Relaxed structures from a DFT study of C on N's site next to interstitial O in Si3N4 (P63/m); on the N site with 3 Si at a mean 1.74 Å

They can include metastable forms, forms that only their symmetry keeps from distorting, and reference structures, such as a clean host or a free molecule. Many lattices were held, and may come from another functional. Learned potentials proposed many of the starting structures, and made any amorphous part.

A supercell with the defect (1 C, 95 N, 1 O and 72 Si atoms, net moment 1 μB), relaxed in HSE06:
169
Lattice="0 -13.173 0 11.4082 -6.5865 0 -3.8027 6.5865 11.6245" pbc="T T T"
N 8.638 -15.396 0.727
Si 5.376 -14.847 0.726
Si 10.008 -14.331 0.727
C 5.546 -13.003 0.726
O 6.916 -13.01 0.726
N 1.366 -11.209 0.727
N 8.997 -11.156 0.727
Si -0.22 -10.494 0.729
Si 7.384 -10.514 0.727
N -0.009 -8.779 0.728
N 7.601 -8.787 0.726
N 4.809 -8.749 0.726
Si 1.58 -8.106 0.726
Si 9.191 -8.123 0.728
Si 6.227 -7.746 0.726
N 1.396 -6.383 0.724
N 9.027 -6.395 0.729
N 5.173 -4.626 0.725
Si 3.571 -3.956 0.724
N 1.001 -2.173 0.726
N 3.762 -2.242 0.725
Si 2.408 -1.173 0.726
N 10.39 -17.59 2.181
Si 7.823 -15.878 2.182
N 6.208 -15.251 2.2
N 2.423 -13.381 2.17
N 9.983 -13.375 2.177
Si 5.19 -11.948 2.249
Si 2.199 -11.656 2.179
Si 9.806 -11.646 2.178
N 3.784 -10.967 2.183
N 6.56 -10.901 2.217
Si 4.006 -9.243 2.18
N 2.418 -8.553 2.178
N 10.03 -8.558 2.186
N 6.193 -6.796 2.179
Si 1.366 -5.44 2.18
Si 8.994 -5.447 2.179
Si 6.015 -5.072 2.181
N -0.005 -4.393 2.184
N 2.777 -4.434 2.183
N 7.612 -4.417 2.18
Si 0.203 -2.678 2.183
N 8.621 -15.352 3.631
Si 5.397 -14.704 3.629
Si 10.02 -14.326 3.63
N 1.368 -11.21 3.632
N 8.974 -11.197 3.636
Si -0.217 -10.499 3.634
N -0.008 -8.783 3.632
N 4.813 -8.75 3.635
Si 1.583 -8.11 3.633
Si 9.203 -8.1 3.639
Si 6.222 -7.734 3.637
N 1.397 -6.386 3.632
N 9.027 -6.379 3.638
N 5.172 -4.629 3.633
Si 3.591 -3.918 3.628
N 1.018 -2.17 3.629
N 3.801 -2.2 3.629
Si 2.427 -1.157 3.631
N 5.227 -12.966 3.652
Si 7.4 -10.467 3.654
N 7.611 -8.759 3.658
Si 5.19 -12.017 5.106
Si 2.211 -11.652 5.085
N 3.805 -10.978 5.085
N 6.587 -10.987 5.099
Si 4.012 -9.259 5.087
N 2.423 -8.562 5.083
N -1.415 -6.79 5.084
N 6.193 -6.789 5.091
Si 1.377 -5.431 5.078
Si 8.984 -5.43 5.086
Si -1.595 -5.064 5.086
Si 6.011 -5.066 5.086
N -0.002 -4.389 5.085
N 2.78 -4.411 5.079
N 7.603 -4.39 5.085
Si 0.213 -2.673 5.086
Si 7.815 -2.674 5.086
N -1.371 -1.968 5.091
N 6.231 -1.968 5.088
N 2.396 -0.205 5.081
N -1.022 2.178 5.088
N 8.625 -15.348 6.538
N 1.373 -11.201 6.536
N 8.98 -11.202 6.543
Si -0.214 -10.497 6.539
Si 7.395 -10.493 6.55
N -0.002 -8.781 6.539
N 4.818 -8.759 6.54
N 7.605 -8.778 6.548
Si 1.59 -8.108 6.536
Si 9.196 -8.105 6.54
Si -1.382 -7.74 6.537
Si 6.222 -7.739 6.543
N 1.41 -6.382 6.527
N 9.013 -6.38 6.538
N 5.176 -4.613 6.538
Si 3.592 -3.907 6.528
N 1.02 -2.173 6.538
N 3.804 -2.192 6.529
Si 5.396 -1.519 6.54
Si 2.424 -1.153 6.536
N 5.214 -12.966 6.551
Si 5.182 -12.015 8
N 3.8 -10.976 7.993
N 6.584 -10.994 7.997
Si 4.011 -9.26 7.992
N 2.425 -8.556 7.987
N -1.407 -6.792 7.993
N 6.189 -6.79 7.996
Si 1.387 -5.431 7.972
Si -1.59 -5.066 7.993
Si 6.009 -5.063 7.992
N 0.003 -4.391 7.993
N 2.783 -4.4 7.979
N 7.603 -4.389 7.991
Si 0.21 -2.672 7.99
Si 7.819 -2.674 7.991
N -1.378 -1.973 7.992
N 6.235 -1.969 7.99
N 2.392 -0.202 7.986
Si -2.427 1.154 7.989
Si 2.208 1.521 7.989
N -1.022 2.174 7.99
Si 7.389 -10.498 9.45
N -0.002 -8.787 9.444
N 4.818 -8.765 9.447
N 7.598 -8.782 9.45
Si 1.593 -8.119 9.447
Si -1.376 -7.744 9.444
Si 6.217 -7.739 9.449
N 1.424 -6.38 9.425
N -2.434 -4.624 9.446
N 5.171 -4.61 9.443
Si 3.596 -3.88 9.424
N 1.011 -2.164 9.442
N 3.809 -2.172 9.42
Si -2.219 -1.522 9.442
Si 5.401 -1.514 9.44
Si 2.42 -1.147 9.441
N -2.406 0.201 9.438
N 5.224 0.207 9.446
N 1.368 1.957 9.442
Si -0.213 2.667 9.443
N -2.784 4.416 9.448
Si 1.387 -5.361 10.828
Si 5.192 -12.033 10.904
N 3.809 -11.004 10.898
N 6.587 -11.003 10.901
Si 4.02 -9.291 10.896
N 2.405 -8.665 10.876
N -1.38 -6.795 10.906
N 6.18 -6.789 10.902
Si -1.603 -5.07 10.899
Si 6.003 -5.059 10.9
N -0.018 -4.381 10.895
N 7.6 -4.393 10.892
N 2.757 -4.315 10.86
Si 0.204 -2.657 10.897
Si 7.808 -2.678 10.895
N -1.385 -1.966 10.897
N 6.227 -1.972 10.894
N 2.39 -0.21 10.898
Si -2.437 1.146 10.891
Si 2.212 1.515 10.894
N -1.026 2.152 10.889
